Relaxed point defects in Cd5ZnO6 (C2/m)

Each is one defect in a periodic cell, named by the atoms that it adds and removes. Nearby atoms may have rearranged, and its site needn't be the most stable one. Unless it was free, the lattice is the bulk crystal's, which may come from another functional.

One interstitial Cu atom (Cd30CuO36Zn6, charge +2, atomic moments summing to 1 μB), relaxed in HSE06:
73
Lattice="-6.6338 -4.9304 -5.349 -6.6338 4.9304 -5.349 3.7695 0 -10.6991" pbc="T T T"
Cd -9.343 -0.001 -21.233
Zn -7.53 -0.003 -18.71
O -9.313 -0.003 -17.514
O -6.626 -1.595 -17.38
O -6.627 1.585 -17.379
Cd -11.292 -0.002 -16.162
Cd -8.516 -1.639 -16.074
Cd -8.516 1.634 -16.073
Cd -2.823 -1.629 -16.012
Cd -5.665 -0.003 -16.041
Cd -2.827 1.625 -16.01
Cd -5.701 -3.224 -15.946
Cd -5.7 3.22 -15.946
O -7.695 -0.003 -14.667
O -1.824 -0.003 -14.71
O -1.805 -3.335 -14.623
O -4.652 -1.52 -14.635
O -4.655 1.518 -14.633
O -1.803 3.328 -14.627
Cd -3.757 -3.273 -13.378
Cd -0.909 -1.651 -13.363
Cd -6.628 -1.612 -13.397
Zn -9.485 -0.001 -13.437
Cd -6.627 1.607 -13.398
Cd -0.911 1.644 -13.363
Cd -3.757 3.269 -13.379
Zn -3.801 -0.004 -13.337
O -8.586 -1.542 -12.157
O -11.316 -0.002 -12.204
O -8.584 1.531 -12.16
O -5.724 -3.401 -12.125
O -2.853 -1.538 -12.08
O -5.581 -0.004 -12.109
O 0.2 -0.002 -12.132
O -2.855 1.53 -12.08
O -5.721 3.392 -12.125
Cd -7.545 -3.19 -10.845
Cd -10.434 -1.592 -10.771
Cd -10.429 1.588 -10.765
Cd -7.545 3.183 -10.847
Cd -4.714 -1.633 -10.729
Cd -7.621 -0.004 -10.747
Cd -1.877 -0.003 -10.699
Cd -4.714 1.629 -10.732
O -3.783 -3.381 -9.413
O -6.608 -1.593 -9.405
O -6.607 1.59 -9.411
O -3.782 3.383 -9.412
O -0.911 -1.541 -9.302
O -9.586 -0.006 -9.281
O 1.825 -0.001 -9.311
O -0.913 1.541 -9.301
O -3.961 -0.003 -9.235
Zn -5.782 0.01 -8.212
Cd -5.716 -3.305 -8.107
Cd -2.856 -1.678 -8.082
Zn 0.021 -0.003 -8.054
Cd -2.856 1.675 -8.085
Cd -5.719 3.309 -8.112
Cd -8.495 -1.622 -8.014
Cd -8.493 1.612 -8.01
O -4.798 -1.742 -6.795
O -7.347 -0.002 -6.829
O -4.811 1.728 -6.816
O -1.89 -0.004 -6.684
O -7.545 -3.265 -6.568
O -7.543 3.264 -6.563
Cd -4.072 0.003 -5.777
O -2.774 -1.782 -4.069
O -2.786 1.766 -4.085
Cu -2.385 -0.007 -4.01
O -0.459 0 -3.78
Zn -1.621 -0.002 -1.856

One interstitial Cu atom (Cd30CuO36Zn6, charge +1), loosely relaxed in HSE06:
73
Lattice="-6.6338 -4.9304 -5.349 -6.6338 4.9304 -5.349 3.7695 0 -10.6991" pbc="T T T"
Cd -9.376 -0.002 -21.243
Zn -7.532 -0.001 -18.707
O -9.317 -0.002 -17.501
O -6.625 -1.587 -17.396
O -6.627 1.576 -17.397
Cd -8.506 -1.64 -16.075
Cd -11.312 -0.002 -16.124
Cd -8.505 1.635 -16.072
Cd -5.693 -3.253 -15.97
Cd -2.839 -1.644 -16.012
Cd -5.673 -0.003 -16.036
Cd -2.839 1.639 -16.009
Cd -5.695 3.248 -15.971
O -4.682 -1.551 -14.653
O -7.685 -0.004 -14.655
O -4.685 1.551 -14.654
O -1.829 -3.338 -14.625
O -1.996 -0.004 -14.634
O -1.828 3.333 -14.63
Cd -3.77 -3.278 -13.364
Cd -6.622 -1.628 -13.383
Cd -0.909 -1.639 -13.371
Zn -9.465 -0.003 -13.424
Zn -3.773 -0.002 -13.37
Cd -6.624 1.622 -13.385
Cd -0.913 1.634 -13.374
Cd -3.767 3.274 -13.364
O -11.275 -0.003 -12.173
O -5.718 -3.377 -12.081
O -8.563 -1.556 -12.14
O -2.841 -1.56 -12.065
O -5.538 -0.002 -12.136
O 0.229 -0.002 -12.126
O -8.565 1.542 -12.143
O -2.844 1.551 -12.066
O -5.713 3.367 -12.08
Cd -7.559 -3.26 -10.785
Cd -10.432 -1.595 -10.764
Cd -10.427 1.585 -10.756
Cd -7.561 3.256 -10.789
Cd -4.718 -1.637 -10.733
Cd -7.612 -0.004 -10.748
Cd -1.879 -0.003 -10.7
Cd -4.716 1.633 -10.732
O -3.755 -3.378 -9.395
O -6.603 -1.577 -9.397
O -6.606 1.582 -9.402
O -3.751 3.379 -9.393
O -0.911 -1.564 -9.334
O -9.583 -0.005 -9.269
O 1.789 -0.003 -9.258
O -0.911 1.564 -9.336
O -3.954 -0.004 -9.244
Zn -5.786 0.009 -8.227
Cd -5.689 -3.312 -8.107
Cd -2.838 -1.679 -8.08
Cd -2.839 1.673 -8.084
Cd -5.685 3.313 -8.108
Cd -8.49 -1.626 -8.012
Zn -0.001 -0.002 -8.04
Cd -8.492 1.621 -8.012
O -4.805 -1.741 -6.799
O -7.349 -0.001 -6.822
O -1.787 -0.002 -6.821
O -4.818 1.719 -6.819
O -7.537 -3.288 -6.567
O -7.535 3.283 -6.567
Cd -4.119 -0.001 -5.816
O -2.803 -1.813 -4.08
O -2.807 1.808 -4.083
Cu -2.594 -0.003 -4.024
O -0.305 -0.002 -3.79
Zn -1.561 -0.003 -2.009

One interstitial Cu atom (Cd30CuO36Zn6, atomic moments summing to 0.7 μB), loosely relaxed in HSE06:
73
Lattice="-6.6338 -4.9304 -5.349 -6.6338 4.9304 -5.349 3.7695 0 -10.6991" pbc="T T T"
Cd -9.373 -0.001 -21.244
Zn -7.527 0 -18.707
O -9.314 -0.002 -17.504
O -6.624 -1.585 -17.397
O -6.626 1.575 -17.398
Cd -8.504 -1.641 -16.074
Cd -11.308 -0.002 -16.127
Cd -8.505 1.637 -16.072
Cd -5.695 -3.249 -15.969
Cd -2.838 -1.645 -16.009
Cd -5.672 -0.003 -16.035
Cd -2.84 1.64 -16.007
Cd -5.695 3.244 -15.97
O -4.683 -1.55 -14.651
O -7.687 -0.003 -14.655
O -4.686 1.549 -14.652
O -1.828 -3.343 -14.623
O -1.997 -0.003 -14.629
O -1.828 3.338 -14.628
Cd -3.769 -3.275 -13.365
Cd -6.624 -1.627 -13.385
Cd -0.909 -1.64 -13.373
Zn -9.466 -0.003 -13.423
Zn -3.775 -0.002 -13.37
Cd -6.624 1.622 -13.386
Cd -0.909 1.635 -13.374
Cd -3.769 3.272 -13.365
O -11.275 -0.004 -12.176
O -5.719 -3.378 -12.083
O -8.565 -1.554 -12.139
O -2.841 -1.559 -12.066
O -5.538 -0.003 -12.136
O 0.235 -0.002 -12.127
O -8.566 1.54 -12.144
O -2.843 1.551 -12.067
O -5.717 3.369 -12.082
Cd -7.563 -3.258 -10.785
Cd -10.431 -1.594 -10.761
Cd -10.427 1.585 -10.756
Cd -7.565 3.254 -10.787
Cd -4.716 -1.64 -10.734
Cd -7.615 -0.003 -10.747
Cd -1.882 -0.003 -10.698
Cd -4.716 1.637 -10.735
O -3.754 -3.378 -9.393
O -6.602 -1.577 -9.4
O -6.605 1.58 -9.405
O -3.749 3.38 -9.389
O -0.908 -1.564 -9.332
O -9.582 -0.004 -9.27
O 1.787 -0.003 -9.26
O -0.909 1.562 -9.335
O -3.958 -0.003 -9.239
Zn -5.789 0.009 -8.23
Cd -5.688 -3.309 -8.11
Cd -2.836 -1.681 -8.08
Cd -2.834 1.675 -8.084
Cd -5.687 3.311 -8.113
Cd -8.491 -1.622 -8.014
Zn 0 -0.002 -8.041
Cd -8.489 1.618 -8.013
O -4.802 -1.738 -6.798
O -7.343 -0.002 -6.823
O -1.785 -0.002 -6.82
O -4.813 1.717 -6.819
O -7.541 -3.291 -6.572
O -7.54 3.286 -6.572
Cd -4.116 -0.002 -5.809
O -2.802 -1.819 -4.077
O -2.805 1.812 -4.081
Cu -2.591 -0.003 -4.019
O -0.316 -0.002 -3.781
Zn -1.566 -0.003 -2.017
